Pb2SbI (P3m1)

This crystal was derived from Pb2AsI (P3m1; itself a randomly generated crystal) by replacing As by Sb.

How was it computed?
PBEsol: plane-wave DFT (ABINIT), gave the structure
PET-OMAD-S: machine-learned potential, relaxed for itself
PBE: plane-wave DFT (VASP), relaxed for itself

Computing times, on virtual CPUs of a shared server
Method | k-points | One run
PBEsol (ABINIT) | 7×7×3 | 1.9 min on 2 CPUs
PBE (VASP) | 7×7×3 | not given
PET-OMAD-S | n/a | under 1 s on 1 CPU
One run is the wall time to compute the 4-atom cell from scratch, at fixed geometry with those k-points, plus any analysis of its bands, orbitals and charges, which differs between methods.

A machine-learned potential finds that this structure, once disturbed, distorts and gains at least 32 meV per atom. Spin-orbit coupling is left out of the properties listed below, though the crystal holds I and Pb. The formation energy's elemental references include the I2 molecule.

What does the calculation predict?
Property | PBEsol | PET-OMAD-S | PBE
Band gap (eV) | 0.27 | n/a | 0.39
Formation energy (eV/atom) | −0.257 | −0.225 | −0.275
Volume per atom (Å³) | 39.56 | 39.13 | 42.05
Harmonic-mean electron mass (m_e) | n/a | n/a | 0.349
Harmonic-mean hole mass (m_e) | n/a | n/a | 3.52

What is known of its stability?
At 0 K, PET-OMAD-S finds almost no stiffness against one strain.

Where are the atoms?
data_Pb2SbI
_symmetry_space_group_name_H-M 'P3m1'
_symmetry_Int_Tables_number 156
_cell_length_a 4.567
_cell_length_b 4.567
_cell_length_c 8.762
_cell_angle_alpha 90
_cell_angle_beta 90
_cell_angle_gamma 120
loop_
_atom_site_label
_atom_site_fract_x
_atom_site_fract_y
_atom_site_fract_z
Sb1 0.3333 0.6667 0.4503
I1 0 0 0.0261
Pb1 0.6667 0.3333 0.2472
Pb2 0 0 0.625